Relaxed structures: P4/nmm PrOBr(001) on Pnma CsPbBr3(010)

4 cells of PrOBr(001) on 1 of CsPbBr3(010), with [010] along [001]; the film is strained by +2.7% and −3.2% in the plane and +0.7% along its normal. The learned potential PET-MAD placed the film on the substrate, for up to three pairs of terminations. DFT then relaxed up to 6 Å on each side of the interface, with the rest of the substrate held and the rest of the film rigid, and the same atoms of each slab alone.

The interface (48 Br, 8 Cs, 24 O, 8 Pb and 24 Pr atoms), relaxed in r2SCAN+rVV10:
112
Lattice="7.9385 0 0 0 8.429 0 0 0 57.6" pbc="T T F"
Br 1.505 2.503 6.805
Br 2.477 6.724 6.805
Pb 3.928 4.142 7.027
Pb 0.044 8.354 7.027
Br 5.606 1.722 7.586
Br 6.309 5.936 7.592
Br 0.515 0.004 9.853
Cs 7.768 3.653 9.904
Br 3.457 4.221 9.857
Cs 4.153 7.87 9.902
Br 5.476 1.653 12.45
Br 6.432 5.868 12.45
Pb 0 0 12.858
Pb 3.969 4.215 12.858
Br 1.507 2.561 13.266
Br 2.463 6.776 13.266
Cs 3.791 0.582 15.797
Br 4.482 4.184 15.797
Cs 0.179 4.796 15.797
Br 7.426 8.398 15.797
Br 1.507 2.561 18.328
Br 2.463 6.776 18.328
Pb 0 0 18.736
Pb 3.969 4.215 18.736
Br 5.476 1.653 19.144
Br 6.432 5.868 19.144
Br 0.513 0.031 21.675
Cs 7.76 3.633 21.675
Br 3.457 4.245 21.675
Cs 4.148 7.847 21.675
Br 5.512 1.651 24.244
Br 6.402 5.867 24.245
Pb 3.966 4.191 24.681
Pb 0.009 8.406 24.681
Br 1.536 2.502 24.932
Br 2.438 6.717 24.931
Cs 3.954 0.452 27.269
Cs 0.023 4.667 27.269
Br 4.174 4.148 27.649
Br 7.747 8.363 27.648
Br 1.992 2.062 30.204
Br 5.968 2.056 30.243
Br 2.003 6.278 30.204
Br 5.966 6.269 30.243
Pr 0.012 4.162 31.835
Pr 3.986 4.162 31.768
Pr 0.011 8.376 31.768
Pr 3.985 8.376 31.835
O 0.015 2.055 32.973
O 3.981 2.055 32.973
O 2.007 4.162 33.022
O 5.96 4.162 33.031
O 0.016 6.269 32.973
O 3.982 6.269 32.973
O 1.99 8.377 33.023
O 5.976 8.376 33.03
Pr 1.998 2.055 34.194
Pr 5.968 2.054 34.194
Pr 1.998 6.269 34.194
Pr 5.968 6.269 34.194
Br 0.014 4.162 35.698
Br 3.983 4.162 35.698
Br 0.014 8.377 35.698
Br 3.983 8.377 35.698
Br 1.999 2.056 37.724
Br 5.968 2.056 37.724
Br 1.999 6.271 37.724
Br 5.968 6.271 37.724
Pr 0.014 4.163 39.224
Pr 3.983 4.163 39.224
Pr 0.014 8.378 39.224
Pr 3.983 8.378 39.224
O 0.014 2.055 40.405
O 3.983 2.055 40.405
O 1.998 4.164 40.434
O 5.968 4.164 40.434
O 0.014 6.27 40.405
O 3.983 6.27 40.405
O 1.998 8.378 40.434
O 5.968 8.378 40.434
Pr 1.998 2.056 41.615
Pr 5.968 2.056 41.615
Pr 1.998 6.27 41.615
Pr 5.968 6.27 41.615
Br 0.014 4.162 43.115
Br 3.983 4.162 43.115
Br 0.014 8.377 43.115
Br 3.983 8.377 43.115
Br 1.999 2.056 45.14
Br 5.968 2.056 45.14
Br 1.999 6.271 45.14
Br 5.968 6.271 45.14
Pr 0.013 4.165 46.651
Pr 3.982 4.165 46.651
Pr 0.013 8.379 46.651
Pr 3.982 8.379 46.651
O 0.017 2.058 47.869
O 3.986 2.058 47.869
O 2.002 4.166 47.889
O 5.972 4.166 47.889
O 0.017 6.273 47.869
O 3.986 6.273 47.869
O 2.002 8.38 47.889
O 5.972 8.38 47.889
Pr 1.998 2.057 49.101
Pr 5.967 2.057 49.101
Pr 1.998 6.272 49.101
Pr 5.967 6.272 49.101
Br 0.012 4.165 50.707
Br 3.981 4.165 50.707
Br 0.012 8.38 50.707
Br 3.981 8.38 50.707

The strained slab of P4/nmm PrOBr(001) alone (24 Br, 24 O and 24 Pr atoms), relaxed in r2SCAN+rVV10:
72
Lattice="7.9385 0 0 0 8.429 0 0 0 33.6" pbc="T T F"
Br 2.002 2.055 6.579
Br 5.971 2.055 6.579
Br 2.002 6.27 6.579
Br 5.971 6.27 6.579
Pr 0.017 4.162 8.183
Pr 3.987 4.162 8.183
Pr 0.017 8.377 8.183
Pr 3.987 8.377 8.183
O 0.017 2.055 9.349
O 3.987 2.055 9.349
O 0.017 6.27 9.349
O 3.987 6.27 9.349
O 2.002 4.162 9.403
O 5.971 4.162 9.403
O 2.002 8.377 9.403
O 5.971 8.377 9.403
Pr 2.002 2.055 10.574
Pr 5.971 2.055 10.574
Pr 2.002 6.27 10.574
Pr 5.971 6.27 10.574
Br 0.017 4.162 12.079
Br 3.986 4.162 12.079
Br 0.017 8.377 12.079
Br 3.986 8.377 12.079
Br 2.002 2.056 14.104
Br 5.971 2.056 14.104
Br 2.002 6.271 14.104
Br 5.971 6.271 14.104
Pr 0.017 4.163 15.604
Pr 3.986 4.163 15.604
Pr 0.017 8.378 15.604
Pr 3.986 8.378 15.604
O 0.017 2.055 16.785
O 3.986 2.055 16.785
O 2.002 4.164 16.814
O 5.971 4.164 16.814
O 0.017 6.27 16.785
O 3.986 6.27 16.785
O 2.002 8.378 16.814
O 5.971 8.378 16.814
Pr 2.002 2.056 17.995
Pr 5.971 2.056 17.995
Pr 2.002 6.27 17.995
Pr 5.971 6.27 17.995
Br 0.017 4.162 19.495
Br 3.986 4.162 19.495
Br 0.017 8.377 19.495
Br 3.986 8.377 19.495
Br 2.002 2.056 21.52
Br 5.971 2.056 21.52
Br 2.002 6.271 21.52
Br 5.971 6.271 21.52
Pr 0.016 4.165 23.032
Pr 3.986 4.165 23.032
Pr 0.016 8.379 23.032
Pr 3.986 8.379 23.032
O 0.02 2.058 24.249
O 3.99 2.058 24.249
O 0.02 6.273 24.249
O 3.99 6.273 24.249
O 2.006 4.166 24.269
O 5.975 4.166 24.269
O 2.006 8.38 24.269
O 5.975 8.38 24.269
Pr 2.001 2.057 25.481
Pr 5.97 2.057 25.481
Pr 2.001 6.272 25.481
Pr 5.97 6.272 25.481
Br 0.015 4.165 27.088
Br 3.984 4.165 27.088
Br 0.015 8.38 27.088
Br 3.984 8.38 27.088

The interface (48 Br, 8 Cs, 24 O, 8 Pb and 24 Pr atoms), relaxed in r2SCAN+rVV10:
112
Lattice="7.9385 0 0 0 8.429 0 0 0 57.6" pbc="T T F"
Br 0.334 0.029 6.685
Br 3.622 4.257 6.689
Cs 7.91 3.66 6.972
Cs 4.011 7.874 6.972
Br 5.485 1.664 9.291
Br 6.424 5.88 9.294
Pb 3.96 4.213 9.612
Pb 0.011 8.424 9.608
Br 1.503 2.573 10.081
Br 2.468 6.785 10.081
Cs 3.791 0.582 12.643
Br 4.482 4.184 12.643
Cs 0.179 4.796 12.643
Br 7.426 8.398 12.643
Br 1.507 2.561 15.174
Br 2.463 6.776 15.174
Pb 0 0 15.583
Pb 3.969 4.215 15.583
Br 5.476 1.653 15.991
Br 6.432 5.868 15.991
Br 0.513 0.031 18.522
Cs 7.76 3.633 18.522
Br 3.457 4.245 18.522
Cs 4.148 7.847 18.522
Br 5.476 1.653 21.053
Br 6.432 5.868 21.053
Pb 0 0 21.461
Pb 3.969 4.215 21.461
Br 1.507 2.561 21.869
Br 2.463 6.776 21.869
Br 4.558 4.177 24.398
Br 7.363 8.389 24.399
Cs 3.776 0.547 24.5
Cs 0.208 4.759 24.512
Br 1.707 2.484 26.908
Br 2.293 6.701 26.903
Pb 7.892 0.116 27.263
Pb 4.04 4.332 27.263
Br 5.642 1.893 27.837
Br 6.298 6.101 27.841
Br 0.087 4.048 30.399
Br 3.94 4.112 30.409
Br 0.084 8.327 30.407
Br 3.938 8.261 30.399
Pr 5.984 1.978 31.925
Pr 5.981 6.193 31.925
Pr 2.01 1.979 31.981
Pr 2.016 6.194 31.981
O 2.021 4.086 33.148
O 5.975 4.086 33.094
O 2.005 8.301 33.147
O 5.99 8.3 33.094
O 0.015 1.974 33.178
O 4.011 1.984 33.168
O 0.015 6.199 33.168
O 4.012 6.188 33.179
Pr 0.018 4.087 34.335
Pr 4.008 8.302 34.335
Pr 4.009 4.085 34.356
Pr 0.017 8.3 34.356
Br 2.013 1.979 35.844
Br 5.982 1.979 35.844
Br 2.013 6.194 35.844
Br 5.982 6.194 35.844
Br 0.029 4.088 37.869
Br 3.998 4.088 37.869
Br 0.029 8.302 37.869
Br 3.998 8.302 37.869
Pr 2.013 1.98 39.37
Pr 5.982 1.98 39.37
Pr 2.013 6.195 39.37
Pr 5.982 6.195 39.37
O 0.028 1.981 40.579
O 3.998 1.981 40.579
O 2.013 4.087 40.55
O 5.982 4.087 40.55
O 0.028 6.195 40.579
O 3.998 6.195 40.579
O 2.013 8.302 40.55
O 5.982 8.302 40.55
Pr 0.028 4.087 41.76
Pr 3.998 4.087 41.76
Pr 0.028 8.302 41.76
Pr 3.998 8.302 41.76
Br 2.013 1.979 43.26
Br 5.982 1.979 43.26
Br 2.013 6.194 43.26
Br 5.982 6.194 43.26
Br 0.029 4.088 45.286
Br 3.998 4.088 45.286
Br 0.029 8.302 45.286
Br 3.998 8.302 45.286
Pr 2.012 1.982 46.797
Pr 5.981 1.982 46.797
Pr 2.012 6.196 46.797
Pr 5.981 6.196 46.797
O 0.032 1.983 48.034
O 4.002 1.983 48.034
O 2.016 4.09 48.015
O 5.985 4.09 48.015
O 0.032 6.197 48.034
O 4.002 6.197 48.034
O 2.016 8.304 48.015
O 5.985 8.304 48.015
Pr 0.028 4.089 49.246
Pr 3.997 4.089 49.246
Pr 0.028 8.303 49.246
Pr 3.997 8.303 49.246
Br 2.011 1.983 50.853
Br 5.98 1.983 50.853
Br 2.011 6.197 50.853
Br 5.98 6.197 50.853
